Relaxed structures from a DFT study of SiH4 adsorbed on Si-terminated NiSi2(111)

They can include metastable forms and reference structures, such as a clean host or a free molecule. Learned potentials proposed many of the starting structures, and made any amorphous part.

A slab (H4Ni36Si73), relaxed in rev-vdW-DF2 with the first 54 atoms held:
113
Lattice="11.5344 0 0 -5.7672 9.9891 0 0 0 30" pbc="T T F"
Si 0 2.22 6
Si 3.845 2.22 6
Si 7.69 2.22 6
Si -1.922 5.55 6
Si 1.922 5.55 6
Si 5.767 5.55 6
Si -3.845 8.879 6
Si 0 8.879 6
Si 3.845 8.879 6
Ni 1.922 1.11 6.785
Ni 5.767 1.11 6.785
Ni 9.612 1.11 6.785
Ni 0 4.44 6.785
Ni 3.845 4.44 6.785
Ni 7.69 4.44 6.785
Ni -1.922 7.769 6.785
Ni 1.922 7.769 6.785
Ni 5.767 7.769 6.785
Si 0 0 7.57
Si 3.845 0 7.57
Si 7.69 0 7.57
Si -1.922 3.33 7.57
Si 1.922 3.33 7.57
Si 5.767 3.33 7.57
Si -3.845 6.659 7.57
Si 0 6.659 7.57
Si 3.845 6.659 7.57
Si 1.922 1.11 9.139
Si 5.767 1.11 9.139
Si 9.612 1.11 9.139
Si 0 4.44 9.139
Si 3.845 4.44 9.139
Si 7.69 4.44 9.139
Si -1.922 7.769 9.139
Si 1.922 7.769 9.139
Si 5.767 7.769 9.139
Ni 0 0 9.924
Ni 3.845 0 9.924
Ni 7.69 0 9.924
Ni -1.922 3.33 9.924
Ni 1.922 3.33 9.924
Ni 5.767 3.33 9.924
Ni -3.845 6.659 9.924
Ni 0 6.659 9.924
Ni 3.845 6.659 9.924
Si 0 2.22 10.709
Si 3.845 2.22 10.709
Si 7.69 2.22 10.709
Si -1.922 5.55 10.709
Si 1.922 5.55 10.709
Si 5.767 5.55 10.709
Si -3.845 8.879 10.709
Si 0 8.879 10.709
Si 3.845 8.879 10.709
Si -1.889 3.31 12.271
Si 1.957 3.31 12.271
Si 5.801 3.309 12.271
Si -3.811 6.639 12.271
Si 0.034 6.64 12.271
Si 3.879 6.639 12.271
Si -5.733 9.97 12.271
Si -1.888 9.97 12.271
Si 1.956 9.97 12.271
Ni 0.037 2.199 13.065
Ni 3.882 2.198 13.066
Ni 7.726 2.198 13.066
Ni -1.885 5.528 13.065
Ni 1.959 5.528 13.065
Ni 5.804 5.527 13.063
Ni -3.807 8.858 13.062
Ni 0.037 8.858 13.066
Ni 3.881 8.858 13.063
Si 5.806 7.747 13.846
Si 1.962 1.087 13.851
Si 5.806 1.087 13.853
Si 9.651 1.087 13.852
Si 0.039 4.417 13.851
Si 3.884 4.417 13.852
Si 7.729 4.417 13.851
Si -1.883 7.747 13.851
Si 1.962 7.747 13.852
Si 0.055 2.188 15.443
Si 3.9 2.188 15.445
Si 7.744 2.188 15.445
Si -1.867 5.517 15.443
Si 1.977 5.517 15.444
Si 5.822 5.516 15.441
Si -3.788 8.848 15.441
Si 0.055 8.848 15.445
Si 3.899 8.848 15.441
Ni 5.823 7.737 16.148
Ni 1.978 1.077 16.159
Ni 5.823 1.078 16.161
Ni 9.667 1.078 16.159
Ni 0.056 4.407 16.159
Ni 3.9 4.407 16.159
Ni 7.745 4.407 16.159
Ni -1.867 7.737 16.159
Ni 1.978 7.737 16.159
Si -1.867 3.298 16.885
Si 1.978 3.297 16.884
Si 5.823 3.299 16.886
Si -3.79 6.628 16.878
Si 0.055 6.628 16.884
Si 3.901 6.628 16.878
Si -5.712 9.956 16.878
Si -1.868 9.956 16.886
Si 1.978 9.957 16.886
H 5.826 6.338 19.819
H -4.479 8.44 19.81
H 4.621 8.454 19.817
Si 5.835 7.745 20.316
H 5.84 7.75 21.807

A slab (H4Ni36Si73), relaxed in rev-vdW-DF2 with the first 54 atoms held:
113
Lattice="11.5344 0 0 -5.7672 9.9891 0 0 0 30" pbc="T T F"
Si 0 2.22 6
Si 3.845 2.22 6
Si 7.69 2.22 6
Si -1.922 5.55 6
Si 1.922 5.55 6
Si 5.767 5.55 6
Si -3.845 8.879 6
Si 0 8.879 6
Si 3.845 8.879 6
Ni 1.922 1.11 6.785
Ni 5.767 1.11 6.785
Ni 9.612 1.11 6.785
Ni 0 4.44 6.785
Ni 3.845 4.44 6.785
Ni 7.69 4.44 6.785
Ni -1.922 7.769 6.785
Ni 1.922 7.769 6.785
Ni 5.767 7.769 6.785
Si 0 0 7.57
Si 3.845 0 7.57
Si 7.69 0 7.57
Si -1.922 3.33 7.57
Si 1.922 3.33 7.57
Si 5.767 3.33 7.57
Si -3.845 6.659 7.57
Si 0 6.659 7.57
Si 3.845 6.659 7.57
Si 1.922 1.11 9.139
Si 5.767 1.11 9.139
Si 9.612 1.11 9.139
Si 0 4.44 9.139
Si 3.845 4.44 9.139
Si 7.69 4.44 9.139
Si -1.922 7.769 9.139
Si 1.922 7.769 9.139
Si 5.767 7.769 9.139
Ni 0 0 9.924
Ni 3.845 0 9.924
Ni 7.69 0 9.924
Ni -1.922 3.33 9.924
Ni 1.922 3.33 9.924
Ni 5.767 3.33 9.924
Ni -3.845 6.659 9.924
Ni 0 6.659 9.924
Ni 3.845 6.659 9.924
Si 0 2.22 10.709
Si 3.845 2.22 10.709
Si 7.69 2.22 10.709
Si -1.922 5.55 10.709
Si 1.922 5.55 10.709
Si 5.767 5.55 10.709
Si -3.845 8.879 10.709
Si 0 8.879 10.709
Si 3.845 8.879 10.709
Si -1.888 3.31 12.271
Si 1.957 3.31 12.271
Si 5.803 3.31 12.271
Si -3.81 6.639 12.271
Si 0.035 6.639 12.271
Si 3.88 6.639 12.271
Si -5.733 9.969 12.271
Si -1.888 9.969 12.271
Si 1.957 9.969 12.271
Ni 0.036 2.199 13.063
Ni 3.883 2.199 13.063
Ni 7.727 2.199 13.066
Ni -1.885 5.528 13.066
Ni 1.96 5.528 13.065
Ni 5.805 5.528 13.066
Ni -3.808 8.857 13.062
Ni 0.038 8.858 13.065
Ni 3.882 8.858 13.065
Si 1.962 1.087 13.846
Si 5.807 1.087 13.851
Si 9.652 1.087 13.852
Si 0.04 4.417 13.852
Si 3.885 4.417 13.851
Si 7.73 4.417 13.853
Si -1.883 7.746 13.851
Si 1.962 7.746 13.851
Si 5.807 7.746 13.852
Si 0.055 2.188 15.441
Si 3.903 2.188 15.441
Si 7.746 2.188 15.445
Si -1.867 5.517 15.445
Si 1.979 5.518 15.443
Si 5.824 5.517 15.445
Si -3.788 8.845 15.441
Si 0.057 8.846 15.443
Si 3.901 8.847 15.443
Ni 1.979 1.077 16.148
Ni 5.824 1.078 16.159
Ni 9.669 1.078 16.159
Ni 0.056 4.407 16.159
Ni 3.902 4.407 16.159
Ni 7.746 4.407 16.161
Ni -1.866 7.736 16.159
Ni 1.979 7.737 16.159
Ni 5.824 7.737 16.159
Si -1.865 3.297 16.887
Si 1.979 3.296 16.878
Si 5.823 3.297 16.886
Si -3.788 6.628 16.886
Si 0.056 6.627 16.884
Si 3.901 6.627 16.885
Si -5.71 9.957 16.878
Si -1.867 9.957 16.878
Si 1.979 9.957 16.884
H 0.774 1.784 19.812
H 3.208 1.774 19.813
H -3.786 9.66 19.818
Si 1.988 1.077 20.315
H 1.988 1.081 21.806

A slab (H4Ni36Si73), relaxed in rev-vdW-DF2 with the first 54 atoms held:
113
Lattice="11.5344 0 0 -5.7672 9.9891 0 0 0 30" pbc="T T F"
Si 0 2.22 6
Si 3.845 2.22 6
Si 7.69 2.22 6
Si -1.922 5.55 6
Si 1.922 5.55 6
Si 5.767 5.55 6
Si -3.845 8.879 6
Si 0 8.879 6
Si 3.845 8.879 6
Ni 1.922 1.11 6.785
Ni 5.767 1.11 6.785
Ni 9.612 1.11 6.785
Ni 0 4.44 6.785
Ni 3.845 4.44 6.785
Ni 7.69 4.44 6.785
Ni -1.922 7.769 6.785
Ni 1.922 7.769 6.785
Ni 5.767 7.769 6.785
Si 0 0 7.57
Si 3.845 0 7.57
Si 7.69 0 7.57
Si -1.922 3.33 7.57
Si 1.922 3.33 7.57
Si 5.767 3.33 7.57
Si -3.845 6.659 7.57
Si 0 6.659 7.57
Si 3.845 6.659 7.57
Si 1.922 1.11 9.139
Si 5.767 1.11 9.139
Si 9.612 1.11 9.139
Si 0 4.44 9.139
Si 3.845 4.44 9.139
Si 7.69 4.44 9.139
Si -1.922 7.769 9.139
Si 1.922 7.769 9.139
Si 5.767 7.769 9.139
Ni 0 0 9.924
Ni 3.845 0 9.924
Ni 7.69 0 9.924
Ni -1.922 3.33 9.924
Ni 1.922 3.33 9.924
Ni 5.767 3.33 9.924
Ni -3.845 6.659 9.924
Ni 0 6.659 9.924
Ni 3.845 6.659 9.924
Si 0 2.22 10.709
Si 3.845 2.22 10.709
Si 7.69 2.22 10.709
Si -1.922 5.55 10.709
Si 1.922 5.55 10.709
Si 5.767 5.55 10.709
Si -3.845 8.879 10.709
Si 0 8.879 10.709
Si 3.845 8.879 10.709
Si -1.889 3.309 12.271
Si 1.956 3.31 12.271
Si 5.801 3.31 12.271
Si -3.811 6.64 12.271
Si 0.034 6.64 12.271
Si 3.879 6.64 12.271
Si -5.734 9.97 12.271
Si -1.889 9.97 12.271
Si 1.957 9.97 12.271
Ni 0.036 2.199 13.066
Ni 3.881 2.199 13.065
Ni 7.726 2.199 13.066
Ni -1.886 5.527 13.063
Ni 1.959 5.528 13.064
Ni 5.804 5.528 13.065
Ni -3.809 8.859 13.063
Ni 0.037 8.859 13.063
Ni 3.881 8.858 13.066
Si -1.884 7.747 13.846
Si 1.961 1.087 13.851
Si 5.806 1.087 13.851
Si 9.651 1.087 13.853
Si 0.039 4.417 13.851
Si 3.884 4.417 13.851
Si 7.729 4.417 13.852
Si 1.961 7.747 13.851
Si 5.806 7.747 13.851
Si 0.054 2.188 15.445
Si 3.9 2.189 15.443
Si 7.745 2.188 15.445
Si -1.868 5.516 15.441
Si 1.978 5.517 15.443
Si 5.822 5.518 15.444
Si -3.791 8.848 15.441
Si 0.056 8.848 15.441
Si 3.9 8.848 15.445
Ni -1.867 7.738 16.148
Ni 1.977 1.078 16.159
Ni 5.822 1.078 16.159
Ni 9.667 1.078 16.161
Ni 0.055 4.408 16.158
Ni 3.9 4.408 16.159
Ni 7.745 4.408 16.159
Ni 1.977 7.738 16.159
Ni 5.822 7.738 16.159
Si -1.867 3.299 16.886
Si 1.977 3.298 16.884
Si 5.822 3.298 16.885
Si -3.789 6.629 16.879
Si 0.054 6.628 16.877
Si 3.9 6.628 16.884
Si -5.711 9.957 16.886
Si -1.868 9.957 16.878
Si 1.976 9.957 16.887
H -1.825 6.342 19.817
H -0.605 8.45 19.794
H -3.039 8.452 19.826
Si -1.816 7.75 20.313
H -1.796 7.754 21.804

A slab (H4Ni36Si73), relaxed in rev-vdW-DF2 with the first 54 atoms held:
113
Lattice="11.5344 0 0 -5.7672 9.9891 0 0 0 30" pbc="T T F"
Si 0 2.22 6
Si 3.845 2.22 6
Si 7.69 2.22 6
Si -1.922 5.55 6
Si 1.922 5.55 6
Si 5.767 5.55 6
Si -3.845 8.879 6
Si 0 8.879 6
Si 3.845 8.879 6
Ni 1.922 1.11 6.785
Ni 5.767 1.11 6.785
Ni 9.612 1.11 6.785
Ni 0 4.44 6.785
Ni 3.845 4.44 6.785
Ni 7.69 4.44 6.785
Ni -1.922 7.769 6.785
Ni 1.922 7.769 6.785
Ni 5.767 7.769 6.785
Si 0 0 7.57
Si 3.845 0 7.57
Si 7.69 0 7.57
Si -1.922 3.33 7.57
Si 1.922 3.33 7.57
Si 5.767 3.33 7.57
Si -3.845 6.659 7.57
Si 0 6.659 7.57
Si 3.845 6.659 7.57
Si 1.922 1.11 9.139
Si 5.767 1.11 9.139
Si 9.612 1.11 9.139
Si 0 4.44 9.139
Si 3.845 4.44 9.139
Si 7.69 4.44 9.139
Si -1.922 7.769 9.139
Si 1.922 7.769 9.139
Si 5.767 7.769 9.139
Ni 0 0 9.924
Ni 3.845 0 9.924
Ni 7.69 0 9.924
Ni -1.922 3.33 9.924
Ni 1.922 3.33 9.924
Ni 5.767 3.33 9.924
Ni -3.845 6.659 9.924
Ni 0 6.659 9.924
Ni 3.845 6.659 9.924
Si 0 2.22 10.709
Si 3.845 2.22 10.709
Si 7.69 2.22 10.709
Si -1.922 5.55 10.709
Si 1.922 5.55 10.709
Si 5.767 5.55 10.709
Si -3.845 8.879 10.709
Si 0 8.879 10.709
Si 3.845 8.879 10.709
Si -1.888 3.31 12.271
Si 1.956 3.309 12.271
Si 5.801 3.31 12.271
Si -3.811 6.64 12.271
Si 0.034 6.64 12.271
Si 3.879 6.64 12.271
Si -5.732 9.97 12.271
Si -1.889 9.97 12.271
Si 1.956 9.97 12.271
Ni 0.037 2.199 13.066
Ni 3.881 2.199 13.066
Ni 7.726 2.199 13.065
Ni -1.886 5.528 13.065
Ni 1.959 5.527 13.063
Ni 5.804 5.528 13.064
Ni -3.808 8.858 13.066
Ni 0.036 8.859 13.063
Ni 3.883 8.859 13.063
Si 1.962 7.747 13.846
Si 1.962 1.087 13.853
Si 5.806 1.087 13.852
Si 9.651 1.087 13.852
Si 0.039 4.417 13.851
Si 3.884 4.417 13.851
Si 7.729 4.417 13.851
Si -1.883 7.747 13.851
Si 5.806 7.747 13.851
Si 0.055 2.188 15.445
Si 3.899 2.188 15.445
Si 7.745 2.189 15.444
Si -1.868 5.518 15.443
Si 1.977 5.516 15.441
Si 5.823 5.518 15.443
Si -3.79 8.848 15.445
Si 0.054 8.848 15.441
Si 3.901 8.849 15.441
Ni 1.978 7.738 16.148
Ni 1.977 1.078 16.161
Ni 5.822 1.078 16.159
Ni 9.667 1.078 16.159
Ni 0.055 4.408 16.159
Ni 3.9 4.408 16.159
Ni 7.745 4.408 16.159
Ni -1.867 7.738 16.159
Ni 5.822 7.738 16.159
Si -1.867 3.298 16.884
Si 1.977 3.299 16.886
Si 5.822 3.298 16.884
Si -3.79 6.628 16.884
Si 0.056 6.628 16.878
Si 3.899 6.628 16.877
Si -5.713 9.957 16.886
Si -1.867 9.957 16.886
Si 1.977 9.956 16.879
H 1.983 6.284 19.795
H 0.771 8.395 19.83
H 3.206 8.389 19.82
Si 1.988 7.682 20.315
H 1.993 7.659 21.806

A slab (H4Ni36Si73), relaxed in rev-vdW-DF2 with the first 54 atoms held:
113
Lattice="11.5344 0 0 -5.7672 9.9891 0 0 0 30" pbc="T T F"
Si 0 2.22 6
Si 3.845 2.22 6
Si 7.69 2.22 6
Si -1.922 5.55 6
Si 1.922 5.55 6
Si 5.767 5.55 6
Si -3.845 8.879 6
Si 0 8.879 6
Si 3.845 8.879 6
Ni 1.922 1.11 6.785
Ni 5.767 1.11 6.785
Ni 9.612 1.11 6.785
Ni 0 4.44 6.785
Ni 3.845 4.44 6.785
Ni 7.69 4.44 6.785
Ni -1.922 7.769 6.785
Ni 1.922 7.769 6.785
Ni 5.767 7.769 6.785
Si 0 0 7.57
Si 3.845 0 7.57
Si 7.69 0 7.57
Si -1.922 3.33 7.57
Si 1.922 3.33 7.57
Si 5.767 3.33 7.57
Si -3.845 6.659 7.57
Si 0 6.659 7.57
Si 3.845 6.659 7.57
Si 1.922 1.11 9.139
Si 5.767 1.11 9.139
Si 9.612 1.11 9.139
Si 0 4.44 9.139
Si 3.845 4.44 9.139
Si 7.69 4.44 9.139
Si -1.922 7.769 9.139
Si 1.922 7.769 9.139
Si 5.767 7.769 9.139
Ni 0 0 9.924
Ni 3.845 0 9.924
Ni 7.69 0 9.924
Ni -1.922 3.33 9.924
Ni 1.922 3.33 9.924
Ni 5.767 3.33 9.924
Ni -3.845 6.659 9.924
Ni 0 6.659 9.924
Ni 3.845 6.659 9.924
Si 0 2.22 10.709
Si 3.845 2.22 10.709
Si 7.69 2.22 10.709
Si -1.922 5.55 10.709
Si 1.922 5.55 10.709
Si 5.767 5.55 10.709
Si -3.845 8.879 10.709
Si 0 8.879 10.709
Si 3.845 8.879 10.709
Si -1.888 3.31 12.271
Si 1.956 3.31 12.271
Si 5.801 3.31 12.271
Si -3.811 6.639 12.271
Si 0.034 6.639 12.271
Si 3.878 6.64 12.271
Si -5.734 9.969 12.271
Si -1.889 9.969 12.271
Si 1.956 9.969 12.271
Ni 0.036 2.199 13.066
Ni 3.88 2.199 13.063
Ni 7.727 2.199 13.063
Ni -1.886 5.528 13.066
Ni 1.959 5.528 13.066
Ni 5.804 5.528 13.065
Ni -3.808 8.858 13.065
Ni 0.036 8.857 13.062
Ni 3.881 8.858 13.065
Si 5.806 1.087 13.846
Si 1.961 1.087 13.851
Si 9.651 1.087 13.852
Si 0.039 4.417 13.853
Si 3.883 4.417 13.852
Si 7.729 4.417 13.852
Si -1.884 7.746 13.851
Si 1.961 7.746 13.851
Si 5.806 7.747 13.852
Si 0.054 2.188 15.445
Si 3.898 2.189 15.441
Si 7.745 2.188 15.441
Si -1.868 5.517 15.445
Si 1.976 5.517 15.445
Si 5.822 5.518 15.444
Si -3.791 8.847 15.443
Si 0.055 8.846 15.441
Si 3.9 8.847 15.443
Ni 5.822 1.078 16.148
Ni 1.977 1.078 16.158
Ni 9.667 1.078 16.159
Ni 0.055 4.408 16.16
Ni 3.899 4.407 16.16
Ni 7.745 4.407 16.159
Ni -1.867 7.737 16.158
Ni 1.977 7.737 16.159
Ni 5.822 7.737 16.159
Si -1.869 3.297 16.886
Si 1.977 3.297 16.886
Si 5.822 3.296 16.878
Si -3.79 6.628 16.884
Si 0.054 6.628 16.886
Si 3.899 6.628 16.884
Si -5.713 9.957 16.884
Si -1.867 9.957 16.877
Si 1.976 9.957 16.878
H 4.584 1.755 19.807
H 7.018 1.763 19.828
H 0.042 9.639 19.805
Si 5.799 1.053 20.314
H 5.787 1.044 21.805
